Relaxed surfaces of Ba3Pt2Sb3 (Cmcm)

Miller indices refer to the conventional cell with roughly a = 4.6 Å, b = 12.6 Å, c = 17.9 Å. A slab's termination, or an adsorbate's site, needn't be the most stable one. Unless it was free, the lattice is the bulk crystal's, which may come from another functional.

A (010) slab (12 Ba, 8 Pt and 12 Sb atoms), relaxed in RPBE:
32
Lattice="4.6393 0 0 0 18.062 0 0 0 27.0475" pbc="T T F"
Ba 0 13.546 7.778
Sb 0 10.06 8.149
Sb 0 17.033 8.149
Pt 2.32 11.226 8.976
Pt 2.32 15.867 8.976
Ba 2.32 1.635 9.147
Ba 2.32 7.396 9.147
Sb 0 4.515 10.042
Sb 2.32 13.546 10.438
Pt 0 2.29 11.629
Pt 0 6.741 11.629
Ba 0 10.688 11.595
Ba 0 16.405 11.595
Sb 2.32 1.118 12.564
Sb 2.32 7.913 12.564
Ba 2.32 4.515 12.76
Ba 2.32 13.546 14.287
Sb 2.32 10.148 14.484
Sb 2.32 16.944 14.484
Pt 0 11.321 15.418
Pt 0 15.772 15.418
Ba 0 1.657 15.453
Ba 0 7.374 15.453
Sb 2.32 4.515 16.609
Sb 0 13.546 17.006
Ba 2.32 10.666 17.901
Ba 2.32 16.427 17.901
Pt 2.32 2.195 18.072
Pt 2.32 6.836 18.072
Sb 0 1.029 18.899
Sb 0 8.002 18.899
Ba 0 4.515 19.269

A (010) slab with OH added as an adsorbate (24 Ba, 1 H, 1 O, 16 Pt and 24 Sb atoms), relaxed in RPBE with the first 32 atoms held:
66
Lattice="9.2786 0 0 0 18.062 0 0 0 27.0475" pbc="T T F"
Ba 0 13.546 6.528
Ba 4.639 13.546 6.528
Sb 0 10.06 6.899
Sb 4.639 10.06 6.899
Sb 0 17.033 6.899
Sb 4.639 17.033 6.899
Pt 2.32 11.226 7.726
Pt 6.959 11.226 7.726
Pt 2.32 15.867 7.726
Pt 6.959 15.867 7.726
Ba 2.32 1.635 7.897
Ba 6.959 1.635 7.897
Ba 2.32 7.396 7.897
Ba 6.959 7.396 7.897
Sb 0 4.515 8.792
Sb 4.639 4.515 8.792
Sb 2.32 13.546 9.188
Sb 6.959 13.546 9.188
Ba 0 10.688 10.345
Ba 4.639 10.688 10.345
Ba 0 16.405 10.345
Ba 4.639 16.405 10.345
Pt 0 2.29 10.379
Pt 4.639 2.29 10.379
Pt 0 6.741 10.379
Pt 4.639 6.741 10.379
Sb 2.32 1.118 11.314
Sb 6.959 1.118 11.314
Sb 2.32 7.913 11.314
Sb 6.959 7.913 11.314
Ba 2.32 4.515 11.51
Ba 6.959 4.515 11.51
Ba 2.32 13.548 13.007
Ba 6.959 13.546 13.004
Sb 2.32 10.153 13.224
Sb 6.959 10.151 13.23
Sb 2.32 16.946 13.232
Sb 6.959 16.941 13.23
Ba 0.001 1.702 14.205
Ba 4.638 1.702 14.205
Ba 0.005 7.331 14.207
Ba 4.634 7.331 14.207
Pt 0 11.328 14.172
Pt 4.639 11.328 14.172
Pt 0 15.763 14.171
Pt 4.639 15.763 14.171
Sb 2.32 4.518 15.349
Sb 6.959 4.51 15.526
Sb 0.002 13.546 15.74
Sb 4.637 13.546 15.74
Ba 2.32 10.613 16.645
Ba 6.959 10.656 16.649
Ba 6.959 16.437 16.647
Pt 2.32 6.903 16.744
Ba 2.32 16.468 16.651
Pt 2.32 2.144 16.757
Pt 6.959 2.182 16.868
Pt 6.959 6.832 16.873
Sb 4.645 1.042 17.611
Sb 9.273 1.042 17.611
Sb 4.651 7.983 17.615
Sb 9.267 7.983 17.615
Ba 0.264 4.509 18.388
Ba 4.375 4.509 18.388
O 2.32 4.669 19.892
H 2.32 5.352 20.581

A (010) slab with O2H added as an adsorbate (24 Ba, 1 H, 2 O, 16 Pt and 24 Sb atoms), relaxed in RPBE with the first 32 atoms held:
67
Lattice="9.2786 0 0 0 18.062 0 0 0 27.0475" pbc="T T F"
Ba 0 13.546 6.528
Ba 4.639 13.546 6.528
Sb 0 10.06 6.899
Sb 4.639 10.06 6.899
Sb 0 17.033 6.899
Sb 4.639 17.033 6.899
Pt 2.32 11.226 7.726
Pt 6.959 11.226 7.726
Pt 2.32 15.867 7.726
Pt 6.959 15.867 7.726
Ba 2.32 1.635 7.897
Ba 6.959 1.635 7.897
Ba 2.32 7.396 7.897
Ba 6.959 7.396 7.897
Sb 0 4.515 8.792
Sb 4.639 4.515 8.792
Sb 2.32 13.546 9.188
Sb 6.959 13.546 9.188
Ba 0 10.688 10.345
Ba 4.639 10.688 10.345
Ba 0 16.405 10.345
Ba 4.639 16.405 10.345
Pt 0 2.29 10.379
Pt 4.639 2.29 10.379
Pt 0 6.741 10.379
Pt 4.639 6.741 10.379
Sb 2.32 1.118 11.314
Sb 6.959 1.118 11.314
Sb 2.32 7.913 11.314
Sb 6.959 7.913 11.314
Ba 2.32 4.515 11.51
Ba 6.959 4.515 11.51
Ba 2.32 13.547 13.002
Ba 6.958 13.545 13.005
Sb 6.959 10.149 13.23
Sb 2.32 10.152 13.229
Sb 2.319 16.944 13.234
Sb 6.958 16.942 13.227
Ba 4.643 1.705 14.191
Ba 9.277 1.698 14.213
Ba 4.642 7.328 14.201
Ba 9.276 7.33 14.203
Pt 0 11.327 14.171
Pt 4.64 11.329 14.17
Pt 4.638 15.763 14.169
Pt 9.277 15.764 14.17
Sb 6.938 4.498 15.372
Sb 2.348 4.526 15.509
Sb 4.639 13.546 15.738
Sb 9.278 13.545 15.737
Ba 2.325 10.652 16.649
Ba 6.952 16.466 16.647
Ba 6.96 10.626 16.651
Ba 2.311 16.432 16.653
Pt 6.953 2.113 16.772
Pt 6.968 6.878 16.756
Pt 2.302 2.203 16.864
Pt 2.318 6.861 16.858
Sb 0.001 1.034 17.626
Sb 4.612 1.037 17.587
Sb 0.005 8 17.609
Sb 4.643 7.97 17.609
Ba 9.087 4.522 18.322
Ba 4.861 4.509 18.455
O 7.04 4.37 19.81
H 6.619 2.481 19.993
O 6.279 3.273 20.465

A (010) slab (24 Ba, 16 Pt and 24 Sb atoms), relaxed in RPBE with the first 32 atoms held:
64
Lattice="9.2786 0 0 0 18.062 0 0 0 27.0475" pbc="T T F"
Ba 0 13.546 6.528
Ba 4.639 13.546 6.528
Sb 0 10.06 6.899
Sb 4.639 10.06 6.899
Sb 0 17.033 6.899
Sb 4.639 17.033 6.899
Pt 2.32 11.226 7.726
Pt 6.959 11.226 7.726
Pt 2.32 15.867 7.726
Pt 6.959 15.867 7.726
Ba 2.32 1.635 7.897
Ba 6.959 1.635 7.897
Ba 2.32 7.396 7.897
Ba 6.959 7.396 7.897
Sb 0 4.515 8.792
Sb 4.639 4.515 8.792
Sb 2.32 13.546 9.188
Sb 6.959 13.546 9.188
Ba 0 10.688 10.345
Ba 4.639 10.688 10.345
Ba 0 16.405 10.345
Ba 4.639 16.405 10.345
Pt 0 2.29 10.379
Pt 4.639 2.29 10.379
Pt 0 6.741 10.379
Pt 4.639 6.741 10.379
Sb 2.32 1.118 11.314
Sb 6.959 1.118 11.314
Sb 2.32 7.913 11.314
Sb 6.959 7.913 11.314
Ba 2.32 4.515 11.51
Ba 6.959 4.515 11.51
Ba 2.319 13.547 13.008
Ba 6.96 13.546 13.01
Sb 2.318 10.149 13.237
Sb 6.96 10.146 13.241
Sb 2.318 16.945 13.238
Sb 6.96 16.947 13.24
Ba 4.643 1.687 14.216
Ba 9.277 1.683 14.218
Ba 4.642 7.344 14.217
Ba 9.277 7.348 14.217
Pt 0 11.335 14.174
Pt 4.639 11.333 14.173
Pt 0 15.758 14.174
Pt 4.639 15.759 14.172
Sb 6.955 4.513 15.347
Sb 2.335 4.517 15.353
Sb 0.001 13.547 15.745
Sb 4.638 13.547 15.743
Ba 2.322 10.631 16.662
Ba 6.96 10.625 16.664
Ba 2.322 16.462 16.662
Ba 6.96 16.468 16.664
Pt 2.317 2.185 16.815
Pt 6.967 2.171 16.819
Pt 2.317 6.85 16.817
Pt 6.967 6.855 16.815
Sb 0.006 1.022 17.658
Sb 4.639 1.031 17.654
Sb 0.004 8.01 17.656
Sb 4.64 7.998 17.656
Ba 4.659 4.514 18.014
Ba 9.277 4.517 17.993
